Relaxed point defects in Cd4TeSe3 (Pmm2)

Each is one defect in a periodic cell, named by the atoms that it adds and removes. Nearby atoms may have rearranged, and its site needn't be the most stable one. Unless it was free, the lattice is the bulk crystal's, which may come from another functional.

Ge in place of one Te atom (Cd24GeSe18Te5, charge -2), relaxed in r2SCAN+rVV10:
48
Lattice="0 8.7857 -6.1869 0 8.7857 6.1869 13.1736 0 0" pbc="T T T"
Cd 0.258 8.768 -6.084
Cd 4.123 8.822 -6.082
Ge 2.19 8.776 -4.493
Te 6.552 8.783 -4.543
Te 11.005 8.784 -4.541
Cd 2.176 6.713 -3.065
Cd 2.217 10.838 -3.065
Cd 6.553 6.528 -2.891
Cd 11.006 6.529 -2.892
Cd 6.564 11.035 -2.894
Cd 11.013 11.037 -2.891
Se 13.157 2.248 -1.408
Se 4.418 2.266 -1.426
Se 8.787 2.256 -1.438
Se 0.013 6.486 -1.392
Se 4.365 6.492 -1.407
Se 8.78 6.511 -1.409
Se 0.031 11.079 -1.414
Se 4.378 11.089 -1.402
Se 8.787 11.06 -1.41
Se 4.406 15.333 -1.396
Se 8.779 15.312 -1.438
Se 13.15 15.313 -1.42
Cd 0.022 8.789 -0.082
Cd 4.364 8.787 -0.09
Cd 8.778 8.785 -0.029
Cd 0.038 4.366 0.194
Cd 4.353 4.378 0.187
Cd 8.777 4.37 0.183
Cd 0.038 13.191 0.182
Cd 4.359 13.204 0.194
Cd 8.789 13.198 0.184
Se 2.198 4.375 1.719
Se 6.584 4.36 1.672
Se 10.973 4.355 1.668
Te 2.196 8.781 1.695
Te 6.562 8.779 1.676
Te 10.993 8.786 1.678
Se 2.194 13.185 1.714
Se 6.594 13.211 1.67
Se 10.982 13.209 1.671
Cd 2.202 6.469 3.307
Cd 6.553 6.461 3.278
Cd 10.993 6.462 3.264
Cd 2.192 11.092 3.303
Cd 6.578 11.099 3.261
Cd 11.007 11.103 3.271
Cd 8.78 8.782 6.183

Ge in place of one Te atom (Cd24GeSe18Te5), relaxed in r2SCAN+rVV10:
48
Lattice="0 8.7857 -6.1869 0 8.7857 6.1869 13.1736 0 0" pbc="T T T"
Cd 0.811 8.796 -6.129
Te 11.42 8.784 -4.577
Te 5.59 8.793 -4.418
Ge 2.763 8.777 -4.112
Cd 10.98 6.507 -2.962
Cd 10.977 11.058 -2.965
Cd 6.397 6.537 -2.867
Cd 2.243 6.554 -2.91
Cd 2.215 11 -2.934
Cd 6.396 11.044 -2.861
Se 4.355 2.351 -1.517
Se 8.727 6.568 -1.532
Se 8.728 11.011 -1.532
Se 4.363 15.227 -1.495
Se 0.017 2.203 -1.364
Se 8.784 2.289 -1.379
Se 13.162 6.524 -1.44
Se 13.157 11.05 -1.441
Se 8.792 15.288 -1.379
Se 0.022 15.373 -1.353
Se 4.339 6.435 -1.223
Se 4.317 11.139 -1.245
Cd 0.004 8.786 -0.051
Cd 8.793 8.789 -0.08
Cd 4.356 8.793 -0.008
Cd 13.161 4.394 0.132
Cd 13.161 13.177 0.134
Cd 8.786 4.488 0.167
Cd 8.784 13.089 0.168
Cd 4.386 4.295 0.31
Cd 4.384 13.26 0.306
Se 2.134 4.329 1.67
Se 6.631 4.353 1.714
Se 10.975 4.415 1.66
Te 2.163 8.779 1.724
Te 6.612 8.786 1.668
Te 10.959 8.785 1.679
Se 2.134 13.246 1.67
Se 6.627 13.226 1.712
Se 10.973 13.154 1.661
Cd 2.127 6.409 3.234
Cd 2.116 11.153 3.216
Cd 6.593 6.504 3.266
Cd 11.027 6.489 3.296
Cd 6.593 11.071 3.256
Cd 11.014 11.078 3.295
Cd 3.76 8.794 5.695
Cd 9.42 8.789 5.89

Ge in place of one Te atom (Cd24GeSe18Te5, charge +2), relaxed in r2SCAN+rVV10:
48
Lattice="0 8.7857 -6.1869 0 8.7857 6.1869 13.1736 0 0" pbc="T T T"
Te 6.465 8.77 -4.397
Te 10.894 8.825 -4.438
Ge 1.033 10.732 -4.01
Cd 3.475 9.654 -3.565
Cd 10.931 6.421 -2.996
Cd 6.586 6.382 -2.87
Cd 6.7 11.141 -2.783
Cd 11.001 11.161 -2.832
Cd 2.237 6.112 -2.66
Se 0.216 11.102 -1.609
Se 0.007 2.392 -1.458
Se 13.149 6.617 -1.511
Se 4.32 2.265 -1.412
Se 8.77 2.268 -1.376
Se 8.795 6.5 -1.428
Se 4.442 11.007 -1.423
Se 4.332 15.244 -1.407
Se 8.766 15.31 -1.373
Se 13.149 15.389 -1.377
Se 4.415 6.505 -1.327
Se 8.863 11.037 -1.334
Cd 0.067 8.885 -0.124
Cd 8.83 8.738 -0.009
Cd 4.496 8.828 0.043
Cd 0.029 13.221 0.13
Cd 8.768 4.406 0.202
Cd 13.113 4.555 0.16
Cd 4.422 13.121 0.192
Cd 8.787 13.186 0.218
Cd 4.356 4.331 0.271
Te 2.217 8.672 1.638
Te 11.074 8.8 1.643
Se 2.204 13.14 1.633
Se 11.027 13.118 1.618
Se 2.096 4.231 1.726
Se 6.573 4.355 1.696
Se 10.966 4.424 1.689
Te 6.662 8.742 1.75
Se 6.585 13.122 1.686
Cd 2.169 10.971 3.192
Cd 2.133 6.416 3.297
Cd 6.58 6.439 3.309
Cd 10.934 6.529 3.272
Cd 6.587 11.045 3.313
Cd 10.927 11.063 3.266
Cd 12.785 8.926 5.944
Cd 4.518 8.75 5.966
Cd 8.705 8.789 6.164

Ge in place of one Te atom (Cd24GeSe18Te5, charge +4), relaxed in r2SCAN+rVV10:
48
Lattice="0 8.7857 -6.1869 0 8.7857 6.1869 13.1736 0 0" pbc="T T T"
Te 11.131 8.806 -4.564
Te 6.607 8.636 -4.461
Cd 10.988 6.422 -2.962
Cd 6.617 10.997 -3.004
Cd 6.717 6.363 -2.831
Cd 2.424 6.049 -2.68
Cd 10.73 10.984 -2.695
Cd 2.271 11.564 -2.487
Se 0.131 6.857 -1.7
Se 13.102 11.116 -1.456
Se 0.109 15.086 -1.514
Se 8.764 2.133 -1.401
Se 8.918 6.496 -1.373
Se 4.491 10.983 -1.401
Se 4.407 15.118 -1.429
Se 8.893 15.199 -1.397
Se 4.4 2.206 -1.329
Se 13.16 2.389 -1.288
Se 4.534 6.486 -1.318
Se 8.632 10.944 -1.276
Cd 4.444 8.762 0.039
Cd 0.043 8.92 0.005
Cd 8.796 17.464 -0.023
Cd 8.838 4.291 0.063
Cd 0.106 5.087 0.12
Cd 8.819 8.681 0.11
Cd 4.604 4.331 0.235
Cd 8.773 13.127 0.232
Cd 4.503 13.071 0.273
Cd 13.141 13.159 0.313
Ge 13.064 2.305 1.378
Se 11.177 4.164 1.545
Se 2.223 4.318 1.554
Se 6.765 4.337 1.691
Te 2.218 8.798 1.697
Se 2.228 13.066 1.665
Se 10.97 13.092 1.719
Te 6.604 8.67 1.757
Te 11.076 8.661 1.754
Se 6.638 13.094 1.754
Cd 2.314 6.477 3.172
Cd 11.022 6.283 3.255
Cd 6.676 6.384 3.333
Cd 6.574 10.976 3.289
Cd 10.896 11 3.29
Cd 2.256 11.012 3.358
Cd 12.709 8.636 5.451
Cd 4.825 8.636 5.833

Ge in place of one Te atom (Cd24GeSe18Te5, charge +1, atomic moments summing to 0.5 μB), relaxed in r2SCAN+rVV10:
48
Lattice="0 8.7857 -6.1869 0 8.7857 6.1869 13.1736 0 0" pbc="T T T"
Cd 0.784 8.789 -6.171
Te 11.441 8.785 -4.588
Te 5.568 8.793 -4.44
Ge 2.818 8.786 -4.136
Cd 10.955 6.511 -2.993
Cd 10.954 11.057 -2.997
Cd 6.42 6.519 -2.884
Cd 6.427 11.063 -2.886
Cd 2.201 6.503 -2.721
Cd 2.184 11.06 -2.726
Se 4.353 2.355 -1.553
Se 8.725 6.57 -1.542
Se 8.727 11.01 -1.542
Se 4.357 15.216 -1.536
Se 0.045 2.206 -1.394
Se 8.787 2.291 -1.375
Se 13.106 6.538 -1.399
Se 13.099 11.043 -1.394
Se 8.794 15.286 -1.373
Se 0.041 15.369 -1.385
Se 4.362 6.459 -1.218
Se 4.359 11.107 -1.234
Cd 8.79 8.789 -0.095
Cd 13.157 8.788 0.011
Cd 13.147 4.361 0.137
Cd 4.357 8.788 0.057
Cd 13.138 13.214 0.145
Cd 8.795 4.49 0.155
Cd 8.789 13.089 0.159
Cd 4.4 4.274 0.287
Cd 4.389 13.278 0.283
Se 2.147 4.206 1.658
Se 6.63 4.362 1.693
Se 10.975 4.423 1.658
Te 2.157 8.777 1.747
Te 6.628 8.786 1.671
Te 10.931 8.785 1.694
Se 10.966 13.146 1.664
Se 6.62 13.221 1.691
Se 2.141 13.364 1.661
Cd 2.129 6.346 3.187
Cd 6.617 11.072 3.249
Cd 2.127 11.213 3.172
Cd 6.615 6.506 3.262
Cd 11.015 6.492 3.297
Cd 11.01 11.074 3.301
Cd 3.777 8.789 5.625
Cd 9.443 8.79 5.869

Ge in place of one Te atom (Cd24GeSe18Te5, charge +3, atomic moments summing to 0.5 μB), relaxed in r2SCAN+rVV10:
48
Lattice="0 8.7857 -6.1869 0 8.7857 6.1869 13.1736 0 0" pbc="T T T"
Te 10.915 8.82 -4.478
Te 6.077 8.763 -4.39
Ge 3.577 9.135 -3.366
Cd 10.972 6.449 -2.976
Cd 1.979 11.395 -2.961
Cd 6.595 6.327 -2.925
Cd 10.978 11.169 -2.948
Cd 6.706 11.136 -2.804
Cd 2.368 6.448 -2.636
Se 4.312 15.101 -1.582
Se 4.285 2.271 -1.488
Se 8.787 6.506 -1.491
Se 0.015 6.617 -1.53
Se 4.335 10.803 -1.502
Se 8.689 2.291 -1.408
Se 13.159 2.341 -1.429
Se 8.853 10.981 -1.388
Se 13.135 11.055 -1.407
Se 8.708 15.284 -1.354
Se 13.166 15.296 -1.391
Se 4.555 6.333 -1.238
Cd 8.827 8.703 -0.037
Cd 13.107 8.776 -0.028
Cd 8.812 4.426 0.15
Cd 13.074 4.513 0.094
Cd 4.455 8.595 0.131
Cd 8.78 13.115 0.173
Cd 4.287 13.177 0.228
Cd 13.12 13.177 0.214
Cd 4.448 4.181 0.33
Se 2.135 4.505 1.535
Te 2.159 8.868 1.632
Se 6.528 13.111 1.563
Se 6.658 4.307 1.69
Se 10.968 4.459 1.657
Te 6.665 8.768 1.732
Te 10.97 8.771 1.729
Se 10.941 13.141 1.664
Se 2.141 13.369 1.693
Cd 6.61 6.427 3.218
Cd 2.072 6.585 3.178
Cd 6.528 11.096 3.248
Cd 2.104 11.173 3.171
Cd 10.921 6.49 3.32
Cd 10.912 11.079 3.285
Cd 4.653 8.672 5.531
Cd 12.786 8.827 5.864
Cd 8.851 8.804 6.025

Ge in place of one Te atom (Cd48GeSe36Te11, charge -1, atomic moments summing to 0.6 μB), relaxed in r2SCAN+rVV10:
96
Lattice="0 8.7857 -12.3738 0 -8.7857 -12.3738 -13.1736 8.7857 0" pbc="T T T"
Se -6.595 4.405 -23.078
Cd -10.925 6.63 -21.578
Cd -6.596 2.305 -21.481
Cd -2.165 2.262 -21.479
Cd -6.614 6.528 -21.483
Se -4.381 2.27 -20.002
Se -0.004 2.299 -19.956
Se -13.136 6.504 -19.983
Se -8.774 6.491 -19.957
Cd -13.166 8.784 -18.652
Cd -8.788 8.794 -18.654
Cd -4.378 0.003 -18.618
Cd -0.016 -4.372 -18.379
Cd -8.752 4.391 -18.361
Cd -4.391 4.397 -18.394
Cd -0.023 4.4 -18.36
Te -6.573 0 -16.884
Te -2.18 0.01 -16.889
Se -10.976 4.419 -16.91
Se -6.562 4.376 -16.864
Se -2.216 4.413 -16.867
Te -10.976 8.786 -16.903
Te -6.603 8.78 -16.888
Cd -6.581 -2.298 -15.284
Cd -2.206 -2.285 -15.283
Cd -10.963 2.342 -15.303
Cd -2.198 2.297 -15.277
Cd -10.973 6.508 -15.29
Cd -6.579 6.492 -15.273
Cd -2.188 6.509 -15.25
Cd -10.979 11.064 -15.289
Cd -6.573 11.073 -15.278
Cd -6.589 2.279 -15.249
Se -4.398 -2.262 -13.771
Se -0.005 -2.25 -13.795
Se -13.161 2.313 -13.816
Se -8.797 2.251 -13.783
Se -4.39 2.258 -13.76
Se 0 2.292 -13.783
Se -8.78 6.497 -13.783
Se -4.386 6.532 -13.759
Se -8.776 11.042 -13.792
Se -13.156 15.325 -13.781
Cd -12.735 0.058 -12.451
Cd -9.218 -0.052 -12.45
Cd -4.53 -0.005 -12.37
Cd -0.035 0.02 -12.414
Cd -8.744 8.77 -12.416
Cd -4.25 8.796 -12.368
Cd -4.388 -4.39 -12.174
Cd -13.146 4.411 -12.184
Cd -8.816 4.361 -12.172
Cd -4.389 4.395 -12.172
Cd -13.137 13.214 -12.172
Cd -8.808 13.168 -12.182
Te -6.833 -0.012 -10.766
Te -1.947 8.803 -10.767
Se -2.183 -4.401 -10.702
Te -2.262 -0.001 -10.71
Se -10.984 4.4 -10.671
Se -6.596 4.373 -10.702
Se -2.183 4.415 -10.701
Te -10.975 8.787 -10.709
Te -6.518 8.79 -10.71
Se -10.971 13.172 -10.669
Ge -10.977 -0.001 -10.527
Cd -11.031 2.155 -9.206
Cd -2.185 -2.301 -9.107
Cd -6.645 2.246 -9.111
Cd -2.2 2.306 -9.117
Cd -10.969 6.495 -9.093
Cd -6.579 6.483 -9.117
Cd -2.134 6.543 -9.113
Cd -10.983 11.076 -9.091
Se -4.4 -2.264 -7.628
Se 0.001 -2.26 -7.598
Se -8.819 2.287 -7.611
Se -4.416 2.259 -7.641
Se -0.015 2.274 -7.602
Se -8.764 6.515 -7.602
Se -4.363 6.531 -7.642
Se -8.78 11.048 -7.596
Cd -4.406 0.002 -6.242
Cd -13.166 8.796 -6.228
Cd -8.788 8.778 -6.227
Cd -8.761 4.376 -6.004
Cd -4.388 4.395 -6.049
Te -2.206 0.002 -4.511
Se -10.975 4.37 -4.534
Se -6.561 4.388 -4.515
Se -2.216 4.399 -4.516
Te -10.977 8.787 -4.492
Cd -2.198 2.3 -2.911
Cd -10.989 6.447 -2.926
Se -4.379 2.266 -1.396
Se -8.792 6.478 -1.44
